Relaxed point defects in MnS (Fm-3m)

Each is one defect in a periodic cell, named by the atoms that it adds and removes. Nearby atoms may have rearranged, and its site needn't be the most stable one. Unless it was free, the lattice is the bulk crystal's, which may come from another functional.

One Mn vacancy (Mn31S32, net moment 3.5 μB), relaxed in r2SCAN+rVV10:
63
Lattice="10.2929 -0.0216 0.0216 -0.0216 10.2929 0.0216 0.0216 0.0216 10.2929" pbc="T T T"
Mn 2.525 2.505 0.018
S 5.143 2.516 0.016
S -0.006 2.638 0.008
Mn -0.009 5.112 0.011
S 2.584 5.098 0.017
Mn 5.137 5.102 0.023
S 7.69 5.106 0.026
S -0.013 7.588 0.015
Mn 2.514 7.71 0.026
S 5.132 7.688 0.028
Mn 5.127 10.249 0.032
S 2.711 10.253 0.031
Mn 0.004 2.515 2.534
Mn -0.004 7.72 2.546
S 2.581 2.541 2.596
Mn 5.15 2.532 2.582
S 7.719 2.539 2.597
S -0.003 5.128 2.605
Mn 2.565 5.112 2.584
S 5.144 5.107 2.596
Mn 7.725 5.108 2.592
S 2.575 7.684 2.601
Mn 5.141 7.682 2.596
S 7.705 7.675 2.611
Mn 2.531 10.259 2.572
S 5.138 10.256 2.607
Mn 7.743 10.255 2.574
S -0.012 10.265 2.753
S 0.007 2.537 5.152
Mn 2.577 2.545 5.162
S 5.155 2.533 5.161
Mn 7.734 2.532 5.166
Mn 0.001 5.123 5.158
S 2.575 5.119 5.164
Mn 5.147 5.112 5.169
S 7.721 5.107 5.172
S -0.004 7.709 5.163
Mn 2.563 7.694 5.171
S 5.141 7.692 5.175
Mn 7.72 7.682 5.175
Mn -0.009 10.27 5.168
S 2.564 10.264 5.18
Mn 5.137 10.259 5.179
S 7.71 10.255 5.179
S 10.285 10.253 7.606
S 2.59 2.55 7.726
Mn 5.154 2.545 7.739
S 7.72 2.541 7.736
S 0.006 5.119 7.711
Mn 2.573 5.116 7.743
S 5.152 5.119 7.742
S 2.576 7.687 7.74
S 7.715 7.684 7.741
Mn 10.299 2.505 7.79
Mn 7.733 5.112 7.752
Mn 5.145 7.694 7.753
Mn 10.291 7.71 7.802
Mn 2.533 10.261 7.784
S 5.137 10.264 7.752
Mn 7.745 10.259 7.786
Mn 7.783 2.515 10.312
Mn 7.771 7.719 10.32
S 7.564 10.264 10.328
